Relaxed crystal structures

La3GaCl3 (Pm-3m), relaxed in r2SCAN+rVV10:
{"group": "Pm-3m", "cell": {"a": 5.948}, "sites": [["La", "3c", 0, 0.5, 0.5], ["Ga", "1b", 0.5, 0.5, 0.5], ["Cl", "3d", 0.5, 0, 0]]}

La3AlBr3 (Pm-3m), relaxed in r2SCAN+rVV10:
{"group": "Pm-3m", "cell": {"a": 6.144}, "sites": [["La", "3c", 0, 0.5, 0.5], ["Al", "1b", 0.5, 0.5, 0.5], ["Br", "3d", 0.5, 0, 0]]}

La3SiCl3 (Pm-3m), relaxed in r2SCAN+rVV10:
{"group": "Pm-3m", "cell": {"a": 5.929}, "sites": [["La", "3c", 0, 0.5, 0.5], ["Si", "1b", 0.5, 0.5, 0.5], ["Cl", "3d", 0.5, 0, 0]]}

Zr3S4 (Pm-3m), relaxed in r2SCAN+rVV10:
{"group": "Pm-3m", "cell": {"a": 5.158}, "sites": [["Zr", "3c", 0, 0.5, 0.5], ["S", "1b", 0.5, 0.5, 0.5], ["S", "3d", 0.5, 0, 0]]}

Sc3S4 (Pm-3m), relaxed in r2SCAN+rVV10:
{"group": "Pm-3m", "cell": {"a": 5.142}, "sites": [["Sc", "3c", 0, 0.5, 0.5], ["S", "1b", 0.5, 0.5, 0.5], ["S", "3d", 0.5, 0, 0]]}

La3ZnCl3 (Pm-3m), relaxed in r2SCAN+rVV10:
{"group": "Pm-3m", "cell": {"a": 5.929}, "sites": [["La", "3c", 0, 0.5, 0.5], ["Zn", "1b", 0.5, 0.5, 0.5], ["Cl", "3d", 0.5, 0, 0]]}

La3CuCl3 (Pm-3m), relaxed in r2SCAN+rVV10:
{"group": "Pm-3m", "cell": {"a": 5.88}, "sites": [["La", "3c", 0, 0.5, 0.5], ["Cu", "1b", 0.5, 0.5, 0.5], ["Cl", "3d", 0.5, 0, 0]]}

La3MgCl3 (Pm-3m), relaxed in r2SCAN+rVV10:
{"group": "Pm-3m", "cell": {"a": 6.033}, "sites": [["La", "3c", 0, 0.5, 0.5], ["Mg", "1b", 0.5, 0.5, 0.5], ["Cl", "3d", 0.5, 0, 0]]}

La3CdCl3 (Pm-3m), relaxed in r2SCAN+rVV10:
{"group": "Pm-3m", "cell": {"a": 6.055}, "sites": [["La", "3c", 0, 0.5, 0.5], ["Cd", "1b", 0.5, 0.5, 0.5], ["Cl", "3d", 0.5, 0, 0]]}

Y3ZnCl3 (Pm-3m), relaxed in PBEsol:
{"group": "Pm-3m", "cell": {"a": 5.532}, "sites": [["Y", "3c", 0, 0.5, 0.5], ["Zn", "1b", 0.5, 0.5, 0.5], ["Cl", "3d", 0.5, 0, 0]]}

La3CuBr3 (Pm-3m), relaxed in r2SCAN+rVV10:
{"group": "Pm-3m", "cell": {"a": 6.055}, "sites": [["La", "3c", 0, 0.5, 0.5], ["Cu", "1b", 0.5, 0.5, 0.5], ["Br", "3d", 0.5, 0, 0]]}

Y3CuCl3 (Pm-3m), relaxed in r2SCAN+rVV10:
{"group": "Pm-3m", "cell": {"a": 5.548}, "sites": [["Y", "3c", 0, 0.5, 0.5], ["Cu", "1b", 0.5, 0.5, 0.5], ["Cl", "3d", 0.5, 0, 0]]}

La4N3 (Pm-3m), relaxed in r2SCAN:
{"group": "Pm-3m", "cell": {"a": 5.274}, "sites": [["N", "3c", 0, 0.5, 0.5], ["La", "1b", 0.5, 0.5, 0.5], ["La", "3d", 0.5, 0, 0]]}

Ti4N3 (Pm-3m), relaxed in r2SCAN:
{"group": "Pm-3m", "cell": {"a": 4.216}, "sites": [["N", "3c", 0, 0.5, 0.5], ["Ti", "1b", 0.5, 0.5, 0.5], ["Ti", "3d", 0.5, 0, 0]]}

La3BeCl3 (Pm-3m), relaxed in r2SCAN+rVV10:
{"group": "Pm-3m", "cell": {"a": 5.856}, "sites": [["La", "3c", 0, 0.5, 0.5], ["Be", "1b", 0.5, 0.5, 0.5], ["Cl", "3d", 0.5, 0, 0]]}

La3NiCl3 (Pm-3m), relaxed in r2SCAN+rVV10:
{"group": "Pm-3m", "cell": {"a": 5.843}, "sites": [["La", "3c", 0, 0.5, 0.5], ["Ni", "1b", 0.5, 0.5, 0.5], ["Cl", "3d", 0.5, 0, 0]]}

La3CuCl3 (Pm-3m), relaxed in r2SCAN:
{"group": "Pm-3m", "cell": {"a": 5.912}, "sites": [["La", "3c", 0, 0.5, 0.5], ["Cu", "1b", 0.5, 0.5, 0.5], ["Cl", "3d", 0.5, 0, 0]]}

La3PCl3 (Pm-3m), relaxed in r2SCAN:
{"group": "Pm-3m", "cell": {"a": 5.876}, "sites": [["La", "3c", 0, 0.5, 0.5], ["P", "1b", 0.5, 0.5, 0.5], ["Cl", "3d", 0.5, 0, 0]]}

Ac3CuCl3 (Pm-3m), relaxed in r2SCAN+rVV10:
{"group": "Pm-3m", "cell": {"a": 6.119}, "sites": [["Ac", "3c", 0, 0.5, 0.5], ["Cu", "1b", 0.5, 0.5, 0.5], ["Cl", "3d", 0.5, 0, 0]]}
